Relaxed structures from a DFT study of these cases:
- dichlorobis(cyclopentadienyl)hafnium adsorbed on a full inhibitor layer of acetic acid (bound by AcOH → C2H3O2* + ½ H2; 6.7 per nm²) on bare Cu(111)
- the reaction [C2H3O2]* + HfCp2Cl2 → Cl* + [C2H3O2]Hf(C5H5)2Cl* (HfCp2Cl2 = dichlorobis(cyclopentadienyl)hafnium) at a full inhibitor layer of acetic acid (bound by AcOH → C2H3O2* + ½ H2; 6.7 per nm²) on bare Cu(111)
- dichlorobis(cyclopentadienyl)hafnium adsorbed on a full inhibitor layer of acetic acid (bound by AcOH → C2H3O2* + ½ H2; 6.7 per nm²), less one molecule per cell, on bare Cu(111)
- the reaction [C2H3O2]* + HfCp2Cl2 → Cl* + [C2H3O2]Hf(C5H5)2Cl* (HfCp2Cl2 = dichlorobis(cyclopentadienyl)hafnium) at a full inhibitor layer of acetic acid (bound by AcOH → C2H3O2* + ½ H2; 6.7 per nm²), less one molecule per cell, on bare Cu(111)
- the reaction HfCp2Cl2 → Hf(C5H5)2Cl* + Cl* (HfCp2Cl2 = dichlorobis(cyclopentadienyl)hafnium) at a full inhibitor layer of acetic acid (bound by AcOH → C2H3O2* + ½ H2; 6.7 per nm²), less one molecule per cell, on bare Cu(111)

They can include metastable forms and reference structures, such as a clean host or a free molecule. Learned potentials proposed many of the starting structures, and made any amorphous part.

A slab (C28Cl2Cu108H37HfO18), relaxed in r2SCAN+rVV10 with the first 54 atoms held:
194
Lattice="13.0813 0 0 -6.5407 11.3288 0 0 0 30" pbc="T T F"
Cu 2.907 0 6
Cu 7.267 0 6
Cu 11.628 0 6
Cu 0.727 1.259 6
Cu 5.087 1.259 6
Cu 9.448 1.259 6
Cu -1.454 2.518 6
Cu 2.907 2.518 6
Cu 7.267 2.518 6
Cu 0.727 3.776 6
Cu 5.087 3.776 6
Cu 9.448 3.776 6
Cu -1.454 5.035 6
Cu 2.907 5.035 6
Cu 7.267 5.035 6
Cu -3.634 6.294 6
Cu 0.727 6.294 6
Cu 5.087 6.294 6
Cu -1.454 7.553 6
Cu 2.907 7.553 6
Cu 7.267 7.553 6
Cu -3.634 8.811 6
Cu 0.727 8.811 6
Cu 5.087 8.811 6
Cu -5.814 10.07 6
Cu -1.453 10.07 6
Cu 2.907 10.07 6
Cu 1.454 0 8.056
Cu 5.814 0 8.056
Cu 10.174 0 8.056
Cu -0.727 1.259 8.056
Cu 3.634 1.259 8.056
Cu 7.994 1.259 8.056
Cu 1.454 2.518 8.056
Cu 5.814 2.518 8.056
Cu 10.174 2.518 8.056
Cu -0.727 3.776 8.056
Cu 3.634 3.776 8.056
Cu 7.994 3.776 8.056
Cu -2.907 5.035 8.056
Cu 1.454 5.035 8.056
Cu 5.814 5.035 8.056
Cu -0.727 6.294 8.056
Cu 3.634 6.294 8.056
Cu 7.994 6.294 8.056
Cu -2.907 7.553 8.056
Cu 1.454 7.553 8.056
Cu 5.814 7.553 8.056
Cu -5.087 8.811 8.056
Cu -0.727 8.811 8.056
Cu 3.634 8.811 8.056
Cu -2.907 10.07 8.056
Cu 1.454 10.07 8.056
Cu 5.814 10.07 8.056
Cu 8.708 5.027 10.047
Cu 2.175 1.237 10.136
Cu 6.507 1.242 10.055
Cu 10.892 1.239 10.112
Cu 0.01 2.507 10.119
Cu 8.724 2.478 10.057
Cu -2.154 3.758 10.113
Cu 6.498 3.766 10.054
Cu -0.01 5.011 10.14
Cu 4.339 5.017 10.141
Cu -2.193 6.272 10.11
Cu 2.167 6.262 10.133
Cu 6.514 6.292 10.079
Cu 0.013 7.547 10.084
Cu 4.347 7.533 10.141
Cu 8.716 7.551 10.09
Cu -2.187 8.802 10.121
Cu 2.191 8.778 10.084
Cu 6.526 8.795 10.125
Cu -0.011 10.056 10.091
Cu 4.349 10.065 10.114
Cu -2.199 11.306 10.128
Cu 2.166 11.321 10.11
Cu 6.548 11.292 10.117
Cu 4.342 2.51 10.166
Cu 2.168 3.738 10.152
Cu -4.373 10.043 10.161
Cu 7.277 2.536 11.998
Cu 9.414 3.744 12.022
Cu 7.262 4.979 12.018
Cu 7.236 0.065 12.08
Cu 0.734 1.222 12.122
Cu 5.108 1.246 12.144
Cu 11.583 2.522 12.141
Cu 9.4 6.231 12.095
Cu 0.687 6.281 12.133
Cu -1.426 7.523 12.076
Cu 7.265 7.506 12.101
Cu 0.749 8.84 12.083
Cu 5.042 8.82 12.143
Cu 2.873 10.092 12.1
Cu 5.058 11.312 12.132
Cu 9.403 1.28 12.199
Cu 2.927 2.461 12.225
Cu 0.692 3.767 12.209
Cu 5.13 3.76 12.202
Cu -1.55 4.992 12.213
Cu 2.898 4.992 12.153
Cu 5.118 6.295 12.158
Cu 2.888 7.494 12.159
Cu -3.579 8.733 12.179
Cu -1.433 10.018 12.156
Cu 7.275 9.981 12.211
Cu -3.63 11.27 12.164
O -0.257 7.018 13.845
O 1.749 9.633 13.798
O 6.176 0.797 13.888
O 8.376 6.538 13.885
Cl -0.678 1.293 14
O 5.574 4.01 14.134
O 2.808 4.954 14.086
O 5.38 6.251 14.105
O 2.672 7.629 14.137
O 4.879 9.326 14.051
O -1.114 10.03 14.138
O -3.708 11.306 14.109
O 9.279 1.096 14.248
O 2.977 2.21 14.2
O 0.754 4.064 14.177
O -1.761 5.408 14.238
O -3.409 8.341 14.154
O 7.095 9.599 14.177
H 9.485 3.799 14.319
H 7.786 3.378 14.606
C -1.027 6.348 14.618
C -4.145 7.439 14.602
C 2.235 8.713 14.558
C -0.684 11.105 14.598
C 2.837 1.073 14.726
C 1.799 4.535 14.706
C 5.465 5.142 14.691
C 5.952 9.503 14.695
C 8.797 3.315 15.025
C 9.168 1.877 15.189
H 8.835 3.864 15.965
C 2.235 8.999 16.028
C -1.033 6.797 16.05
C 8.665 7.368 16.079
H -1.385 7.831 16.063
C -0.505 11.264 16.081
C 2.63 1.024 16.219
H -1.667 3.626 16.192
C 1.865 4.621 16.208
C 5.494 5.161 16.198
H 7.586 7.395 16.23
C 5.826 9.609 16.191
H 2.609 10.009 16.2
H 7.103 0.035 16.29
H 5.546 0.856 16.401
H 1.637 1.426 16.433
O 9.355 1.451 16.413
H -0.013 6.784 16.436
H 1.207 8.958 16.393
H 5.037 10.322 16.435
H 6.538 5.218 16.521
H 2.173 5.629 16.493
H 9.031 6.412 16.461
H 2.697 0 16.582
H 2.639 3.933 16.551
H 5.06 4.247 16.598
H 4.965 6.034 16.576
H -3.942 8.193 16.605
H 2.843 8.272 16.563
H 5.509 8.644 16.591
H 6.768 9.909 16.645
H -0.913 10.412 16.62
H -0.662 1.205 16.664
H 3.353 1.663 16.728
H 0.916 4.358 16.671
H -1.672 6.168 16.664
H 6.958 2.645 17.194
C -1.483 3.203 17.172
C -0.922 1.926 17.424
C 7.416 2.639 18.171
Hf 9.814 1.851 18.318
H 8.353 4.657 18.283
C -1.737 3.815 18.419
H -2.156 4.797 18.574
C 8.18 3.689 18.73
C -0.812 1.759 18.819
H 6.986 0.588 18.911
C 7.431 1.558 19.073
Cl 3.484 10.898 19.051
H -0.448 0.878 19.323
C -1.334 2.915 19.444
C 8.634 3.265 20.008
C 8.178 1.949 20.214
H -1.386 3.095 20.507
H 9.227 3.849 20.694
H 8.388 1.328 21.072
